Relaxed surfaces of Nb3Cr3C (Fd-3m)

Miller indices refer to the conventional cell with roughly a = 11.6 Å. A slab's termination, or an adsorbate's site, needn't be the most stable one. Unless it was free, the lattice is the bulk crystal's, which may come from another functional.

A (111) slab with H added as an adsorbate (8 C, 24 Cr, 1 H and 24 Nb atoms), relaxed in r2SCAN with the first 38 atoms held:
57
Lattice="8.1302 0 0 -4.0651 7.041 0 0 0 26.5354" pbc="T T F"
C 2.033 1.117 6.446
Nb 0.51 2.641 6.356
Nb 3.555 2.641 6.356
C -0.049 4.722 6.446
C 4.114 4.722 6.446
Nb 2.033 5.279 6.356
Cr 6.098 1.173 6.785
Nb -2.033 4.121 7.075
Nb -3.545 6.741 7.075
Nb -0.52 6.741 7.075
Cr -0.75 1.914 8.507
Cr 4.815 1.914 8.507
Cr 2.033 6.733 8.507
Nb 2.033 1.693 8.735
Nb 0.45 4.434 8.735
Nb 3.615 4.434 8.735
Cr -2.033 5.867 9.175
Cr 0 0 9.907
Cr 4.065 0 9.907
Cr -2.033 3.52 9.907
C 2.033 3.52 9.907
Cr 6.098 1.173 10.639
Nb 0.468 2.617 11.119
Nb 3.597 2.617 11.119
Nb 2.033 5.327 11.119
Cr 2.033 0.299 11.257
Cr -0.758 5.131 11.257
Cr 4.823 5.131 11.257
Nb 4.533 0.27 12.778
Nb 7.662 0.27 12.778
Nb 6.098 2.98 12.778
C 0 2.347 13.226
C 4.065 2.347 13.226
Cr -2.033 5.867 13.226
C 2.033 5.867 13.226
Nb 2.033 1.714 13.674
Nb 0.468 4.424 13.674
Nb 3.597 4.424 13.674
Cr -2.029 4.401 15.163
Cr -3.277 6.586 15.159
Cr -0.761 6.598 15.163
Nb -0.497 2.073 15.334
Nb 4.558 2.063 15.331
Nb 2.021 6.435 15.334
Cr 2.005 3.536 15.806
Cr -0.086 4.743 16.537
Cr 2.081 1.129 16.56
Cr 4.128 4.674 16.56
C 6.142 1.148 16.702
Cr -1.948 5.818 17.298
Nb 7.845 0.165 17.621
Cr 0.898 2.735 17.589
Cr 2.145 4.896 17.589
Nb 4.472 0.242 17.716
Nb 6.092 3.047 17.716
Cr 3.504 2.671 17.77
H 4.714 1.972 18.898

A (111) slab with H added as an adsorbate (8 C, 24 Cr, 1 H and 24 Nb atoms), relaxed in r2SCAN with the first 38 atoms held:
57
Lattice="8.1302 0 0 -4.0651 7.041 0 0 0 26.5354" pbc="T T F"
C 2.033 1.117 6.446
Nb 0.51 2.641 6.356
Nb 3.555 2.641 6.356
C -0.049 4.722 6.446
C 4.114 4.722 6.446
Nb 2.033 5.279 6.356
Cr 6.098 1.173 6.785
Nb -2.033 4.121 7.075
Nb -3.545 6.741 7.075
Nb -0.52 6.741 7.075
Cr -0.75 1.914 8.507
Cr 4.815 1.914 8.507
Cr 2.033 6.733 8.507
Nb 2.033 1.693 8.735
Nb 0.45 4.434 8.735
Nb 3.615 4.434 8.735
Cr -2.033 5.867 9.175
Cr 0 0 9.907
Cr 4.065 0 9.907
Cr -2.033 3.52 9.907
C 2.033 3.52 9.907
Cr 6.098 1.173 10.639
Nb 0.468 2.617 11.119
Nb 3.597 2.617 11.119
Nb 2.033 5.327 11.119
Cr 2.033 0.299 11.257
Cr -0.758 5.131 11.257
Cr 4.823 5.131 11.257
Nb 4.533 0.27 12.778
Nb 7.662 0.27 12.778
Nb 6.098 2.98 12.778
C 0 2.347 13.226
C 4.065 2.347 13.226
Cr -2.033 5.867 13.226
C 2.033 5.867 13.226
Nb 2.033 1.714 13.674
Nb 0.468 4.424 13.674
Nb 3.597 4.424 13.674
Cr -2.033 4.419 15.183
Cr -3.287 6.592 15.183
Cr -0.778 6.592 15.183
Nb -0.496 2.061 15.323
Nb 4.561 2.061 15.323
Nb 2.033 6.44 15.323
Cr 2.033 3.52 15.727
Cr 2.033 1.215 16.585
Cr 0.036 4.673 16.585
Cr 4.029 4.673 16.585
C 6.098 1.173 16.708
Cr -2.033 5.867 17.266
Nb 4.448 0.221 17.682
Nb 7.747 0.221 17.682
Cr 0.744 2.776 17.749
Cr 3.321 2.776 17.749
Nb 6.098 3.078 17.682
Cr 2.033 5.009 17.749
H 2.033 3.52 18.837

A (111) slab (8 C, 24 Cr and 24 Nb atoms), relaxed in r2SCAN with the first 38 atoms held:
56
Lattice="8.1302 0 0 -4.0651 7.041 0 0 0 26.5354" pbc="T T F"
C 2.033 1.117 6.446
Nb 0.51 2.641 6.356
Nb 3.555 2.641 6.356
C -0.049 4.722 6.446
C 4.114 4.722 6.446
Nb 2.033 5.279 6.356
Cr 6.098 1.173 6.785
Nb -2.033 4.121 7.075
Nb -3.545 6.741 7.075
Nb -0.52 6.741 7.075
Cr -0.75 1.914 8.507
Cr 4.815 1.914 8.507
Cr 2.033 6.733 8.507
Nb 2.033 1.693 8.735
Nb 0.45 4.434 8.735
Nb 3.615 4.434 8.735
Cr -2.033 5.867 9.175
Cr 0 0 9.907
Cr 4.065 0 9.907
Cr -2.033 3.52 9.907
C 2.033 3.52 9.907
Cr 6.098 1.173 10.639
Nb 0.468 2.617 11.119
Nb 3.597 2.617 11.119
Nb 2.033 5.327 11.119
Cr 2.033 0.299 11.257
Cr -0.758 5.131 11.257
Cr 4.823 5.131 11.257
Nb 4.533 0.27 12.778
Nb 7.662 0.27 12.778
Nb 6.098 2.98 12.778
C 0 2.347 13.226
C 4.065 2.347 13.226
Cr -2.033 5.867 13.226
C 2.033 5.867 13.226
Nb 2.033 1.714 13.674
Nb 0.468 4.424 13.674
Nb 3.597 4.424 13.674
Cr -2.037 4.406 15.163
Cr -3.281 6.588 15.161
Cr -0.769 6.602 15.163
Nb -0.498 2.071 15.33
Nb 4.561 2.061 15.332
Nb 2.023 6.437 15.33
Cr 2.005 3.536 15.807
Cr -0.101 4.752 16.542
Cr 2.077 1.141 16.565
Cr 4.116 4.671 16.565
C 6.126 1.157 16.699
Cr -2.008 5.853 17.299
Nb 7.797 0.192 17.646
Cr 0.892 2.728 17.616
Cr 2.148 4.905 17.616
Nb 4.474 0.209 17.704
Cr 3.504 2.671 17.721
Nb 6.121 3.062 17.704

A (111) slab with N added as an adsorbate (8 C, 24 Cr, 1 N and 24 Nb atoms), relaxed in r2SCAN with the first 38 atoms held:
57
Lattice="8.1302 0 0 -4.0651 7.041 0 0 0 26.5354" pbc="T T F"
C 2.033 1.117 6.446
Nb 0.51 2.641 6.356
Nb 3.555 2.641 6.356
C -0.049 4.722 6.446
C 4.114 4.722 6.446
Nb 2.033 5.279 6.356
Cr 6.098 1.173 6.785
Nb -2.033 4.121 7.075
Nb -3.545 6.741 7.075
Nb -0.52 6.741 7.075
Cr -0.75 1.914 8.507
Cr 4.815 1.914 8.507
Cr 2.033 6.733 8.507
Nb 2.033 1.693 8.735
Nb 0.45 4.434 8.735
Nb 3.615 4.434 8.735
Cr -2.033 5.867 9.175
Cr 0 0 9.907
Cr 4.065 0 9.907
Cr -2.033 3.52 9.907
C 2.033 3.52 9.907
Cr 6.098 1.173 10.639
Nb 0.468 2.617 11.119
Nb 3.597 2.617 11.119
Nb 2.033 5.327 11.119
Cr 2.033 0.299 11.257
Cr -0.758 5.131 11.257
Cr 4.823 5.131 11.257
Nb 4.533 0.27 12.778
Nb 7.662 0.27 12.778
Nb 6.098 2.98 12.778
C 0 2.347 13.226
C 4.065 2.347 13.226
Cr -2.033 5.867 13.226
C 2.033 5.867 13.226
Nb 2.033 1.714 13.674
Nb 0.468 4.424 13.674
Nb 3.597 4.424 13.674
Cr -2.015 4.412 15.182
Cr -3.297 6.597 15.153
Cr -0.763 6.58 15.182
Nb -0.49 2.06 15.329
Nb 4.536 2.075 15.328
Nb 2.036 6.436 15.329
Cr 2.013 3.532 15.763
Cr 2.06 1.112 16.54
Cr 4.133 4.701 16.54
Cr 0.045 4.668 16.587
C 6.112 1.165 16.654
Cr -1.934 5.811 17.263
Nb 7.788 0.197 17.649
Cr 0.775 2.68 17.655
Cr 2.132 5.03 17.655
Nb 4.487 0.346 17.776
Nb 6.008 2.982 17.776
Cr 3.188 2.853 17.864
N 4.519 2.085 18.812

A (111) slab with N added as an adsorbate (8 C, 24 Cr, 1 N and 24 Nb atoms), relaxed in r2SCAN with the first 38 atoms held:
57
Lattice="8.1302 0 0 -4.0651 7.041 0 0 0 26.5354" pbc="T T F"
C 2.033 1.117 6.446
Nb 0.51 2.641 6.356
Nb 3.555 2.641 6.356
C -0.049 4.722 6.446
C 4.114 4.722 6.446
Nb 2.033 5.279 6.356
Cr 6.098 1.173 6.785
Nb -2.033 4.121 7.075
Nb -3.545 6.741 7.075
Nb -0.52 6.741 7.075
Cr -0.75 1.914 8.507
Cr 4.815 1.914 8.507
Cr 2.033 6.733 8.507
Nb 2.033 1.693 8.735
Nb 0.45 4.434 8.735
Nb 3.615 4.434 8.735
Cr -2.033 5.867 9.175
Cr 0 0 9.907
Cr 4.065 0 9.907
Cr -2.033 3.52 9.907
C 2.033 3.52 9.907
Cr 6.098 1.173 10.639
Nb 0.468 2.617 11.119
Nb 3.597 2.617 11.119
Nb 2.033 5.327 11.119
Cr 2.033 0.299 11.257
Cr -0.758 5.131 11.257
Cr 4.823 5.131 11.257
Nb 4.533 0.27 12.778
Nb 7.662 0.27 12.778
Nb 6.098 2.98 12.778
C 0 2.347 13.226
C 4.065 2.347 13.226
Cr -2.033 5.867 13.226
C 2.033 5.867 13.226
Nb 2.033 1.714 13.674
Nb 0.468 4.424 13.674
Nb 3.597 4.424 13.674
Cr -2.033 4.411 15.166
Cr -3.294 6.596 15.166
Cr -0.771 6.596 15.166
Nb -0.488 2.065 15.332
Nb 4.553 2.065 15.332
Nb 2.033 6.431 15.332
Cr 2.033 3.52 15.769
Cr 2.033 1.182 16.562
Cr 0.008 4.69 16.562
Cr 4.057 4.69 16.562
C 6.098 1.173 16.677
Cr -2.033 5.867 17.236
Nb 4.458 0.227 17.679
Nb 7.737 0.227 17.679
Nb 6.098 3.066 17.679
Cr 0.733 2.77 17.795
Cr 3.332 2.77 17.795
Cr 2.033 5.021 17.795
N 2.033 3.52 18.827

A (111) slab (8 C, 24 Cr and 24 Nb atoms), relaxed in r2SCAN with the first 38 atoms held:
56
Lattice="8.1302 0 0 -4.0651 7.041 0 0 0 26.5354" pbc="T T F"
C 2.033 1.117 6.446
Nb 0.51 2.641 6.356
Nb 3.555 2.641 6.356
C -0.049 4.722 6.446
C 4.114 4.722 6.446
Nb 2.033 5.279 6.356
Cr 6.098 1.173 6.785
Nb -2.033 4.121 7.075
Nb -3.545 6.741 7.075
Nb -0.52 6.741 7.075
Cr -0.75 1.914 8.507
Cr 4.815 1.914 8.507
Cr 2.033 6.733 8.507
Nb 2.033 1.693 8.735
Nb 0.45 4.434 8.735
Nb 3.615 4.434 8.735
Cr -2.033 5.867 9.175
Cr 0 0 9.907
Cr 4.065 0 9.907
Cr -2.033 3.52 9.907
C 2.033 3.52 9.907
Cr 6.098 1.173 10.639
Nb 0.468 2.617 11.119
Nb 3.597 2.617 11.119
Nb 2.033 5.327 11.119
Cr 2.033 0.299 11.257
Cr -0.758 5.131 11.257
Cr 4.823 5.131 11.257
Nb 4.533 0.27 12.778
Nb 7.662 0.27 12.778
Nb 6.098 2.98 12.778
C 0 2.347 13.226
C 4.065 2.347 13.226
Cr -2.033 5.867 13.226
C 2.033 5.867 13.226
Nb 2.033 1.714 13.674
Nb 0.468 4.424 13.674
Nb 3.597 4.424 13.674
Cr -2.035 4.416 15.178
Cr -3.288 6.592 15.177
Cr -0.777 6.595 15.178
Nb -0.495 2.064 15.328
Nb 4.561 2.061 15.328
Nb 2.031 6.437 15.328
Cr 2.031 3.521 15.745
Cr 2.036 1.189 16.575
Cr -0.005 4.697 16.564
Cr 4.054 4.683 16.575
C 6.102 1.171 16.7
Cr -2.033 5.868 17.276
Nb 4.452 0.22 17.691
Nb 7.752 0.218 17.683
Cr 0.746 2.767 17.677
Cr 3.364 2.752 17.689
Nb 6.101 3.075 17.691
Cr 2.042 5.011 17.677

A (111) slab with H added as an adsorbate (8 C, 24 Cr, 1 H and 24 Nb atoms), relaxed in HSE06+D4 with the first 38 atoms held:
57
Lattice="8.1302 0 0 -4.0651 7.041 0 0 0 26.5354" pbc="T T F"
C 2.033 1.117 6.446
Nb 0.51 2.641 6.356
Nb 3.555 2.641 6.356
C -0.049 4.722 6.446
C 4.114 4.722 6.446
Nb 2.033 5.279 6.356
Cr 6.098 1.173 6.785
Nb -2.033 4.121 7.075
Nb -3.545 6.741 7.075
Nb -0.52 6.741 7.075
Cr -0.75 1.914 8.507
Cr 4.815 1.914 8.507
Cr 2.033 6.733 8.507
Nb 2.033 1.693 8.735
Nb 0.45 4.434 8.735
Nb 3.615 4.434 8.735
Cr -2.033 5.867 9.175
Cr 0 0 9.907
Cr 4.065 0 9.907
Cr -2.033 3.52 9.907
C 2.033 3.52 9.907
Cr 6.098 1.173 10.639
Nb 0.468 2.617 11.119
Nb 3.597 2.617 11.119
Nb 2.033 5.327 11.119
Cr 2.033 0.299 11.257
Cr -0.758 5.131 11.257
Cr 4.823 5.131 11.257
Nb 4.533 0.27 12.778
Nb 7.662 0.27 12.778
Nb 6.098 2.98 12.778
C 0 2.347 13.226
C 4.065 2.347 13.226
Cr -2.033 5.867 13.226
C 2.033 5.867 13.226
Nb 2.033 1.714 13.674
Nb 0.468 4.424 13.674
Nb 3.597 4.424 13.674
Cr -2.003 4.398 15.09
Cr -3.282 6.589 15.106
Cr -0.746 6.577 15.09
Nb -0.504 2.069 15.323
Nb 4.559 2.062 15.307
Nb 2.021 6.443 15.323
Cr 1.977 3.553 15.796
Cr 2.078 1.037 16.432
Cr 4.206 4.723 16.432
Cr -0.14 4.775 16.466
C 6.126 1.157 16.653
Cr -1.965 5.829 17.265
Cr 0.922 2.661 17.401
Cr 2.222 4.912 17.401
Nb 7.832 0.172 17.565
Nb 4.41 0.289 17.637
Nb 6.02 3.077 17.637
Cr 3.475 2.688 17.732
H 4.69 1.986 18.848
